Relaxed crystal structures

Ba2Mn2GeSb3 (Imm2), relaxed in r2SCAN:
{"group": "Imm2", "cell": {"a": 24.513, "b": 4.403, "c": 4.523}, "sites": [["Ba", "4c", 0.11, 0, 0], ["Mn", "4c", 0.251, 0, 0.5005], ["Sb", "4c", 0.3166, 0, 0.0005], ["Ge", "2a", 0, 0, 0.477], ["Sb", "2b", 0, 0.5, 0.8381]]}

Ba2Mn2SnSb3 (Immm), relaxed in r2SCAN:
{"group": "Immm", "cell": {"a": 4.443, "b": 4.472, "c": 25.118}, "sites": [["Ba", "4i", 0, 0, 0.386], ["Mn", "4j", 0.5, 0, 0.2502], ["Sn", "2b", 0, 0.5, 0.5], ["Sb", "2d", 0.5, 0, 0.5], ["Sb", "4i", 0, 0, 0.1849]]}

BaMn2Cu2Sb3 (P4mm), relaxed in r2SCAN:
{"group": "P4mm", "cell": {"a": 4.399, "c": 10.009}, "sites": [["Ba", "1a", 0, 0, 0], ["Mn", "2c", 0.5, 0, 0.373], ["Cu", "2c", 0.5, 0, 0.6875], ["Sb", "1b", 0.5, 0.5, 0.2116], ["Sb", "1a", 0, 0, 0.539], ["Sb", "1b", 0.5, 0.5, 0.8262]]}

Sr2Mn2PdSb4 (P4mm), relaxed in PBE:
{"group": "P4mm", "cell": {"a": 4.494, "c": 11.528}, "sites": [["Sr", "1a", 0, 0, 0.235], ["Sr", "1b", 0.5, 0.5, 0.757], ["Mn", "2c", 0.5, 0, 0.4986], ["Pd", "1b", 0.5, 0.5, 0.128], ["Sb", "2c", 0.5, 0, 0.9904], ["Sb", "1b", 0.5, 0.5, 0.3627], ["Sb", "1a", 0, 0, 0.6344]]}

KSrMn2Sb4 (P4mm), relaxed in PBE:
{"group": "P4mm", "cell": {"a": 4.328, "c": 12.659}, "sites": [["Sr", "1a", 0, 0, 0.2137], ["K", "1b", 0.5, 0.5, 0.7447], ["Mn", "2c", 0.5, 0, 0.4619], ["Sb", "2c", 0.5, 0, -0.0088], ["Sb", "1b", 0.5, 0.5, 0.3301], ["Sb", "1a", 0, 0, 0.5901]]}

CsSrMn2Sb4 (P4mm), relaxed in r2SCAN:
{"group": "P4mm", "cell": {"a": 4.358, "c": 13.435}, "sites": [["Sr", "1a", 0, 0, 0.2036], ["Cs", "1b", 0.5, 0.5, 0.739], ["Mn", "2c", 0.5, 0, 0.4415], ["Sb", "2c", 0.5, 0, -0.0055], ["Sb", "1b", 0.5, 0.5, 0.3135], ["Sb", "1a", 0, 0, 0.5634]]}

Na3Mn2Sb2As2 (P4mm), relaxed in PBE:
{"group": "P4mm", "cell": {"a": 4.226, "c": 12.448}, "sites": [["Na", "1b", 0.5, 0.5, 0.198], ["Na", "1a", 0, 0, 0.3675], ["Na", "1b", 0.5, 0.5, 0.7721], ["Mn", "2c", 0.5, 0, 0.5544], ["As", "1b", 0.5, 0.5, 0.4367], ["As", "1a", 0, 0, 0.6653], ["Sb", "2c", 0.5, 0, 0.001]]}

K3Mn2Sb2As2 (P4mm), relaxed in PBE:
{"group": "P4mm", "cell": {"a": 4.249, "c": 16.428}, "sites": [["K", "1b", 0.5, 0.5, 0.2065], ["K", "1a", 0, 0, 0.4664], ["K", "1b", 0.5, 0.5, 0.8369], ["Mn", "2c", 0.5, 0, 0.6444], ["As", "1b", 0.5, 0.5, 0.5619], ["As", "1a", 0, 0, 0.7248], ["Sb", "2c", 0.5, 0, 0.0291]]}

Ba2Mn2Sn3Sb2 (P4mm), relaxed in r2SCAN:
{"group": "P4mm", "cell": {"a": 4.57, "c": 13.261}, "sites": [["Ba", "1a", 0, 0, 0.2627], ["Ba", "1b", 0.5, 0.5, 0.7764], ["Mn", "2c", 0.5, 0, 0.5351], ["Sn", "1b", 0.5, 0.5, 0.14], ["Sn", "2c", 0.5, 0, -0.0071], ["Sb", "1b", 0.5, 0.5, 0.4184], ["Sb", "1a", 0, 0, 0.6565]]}
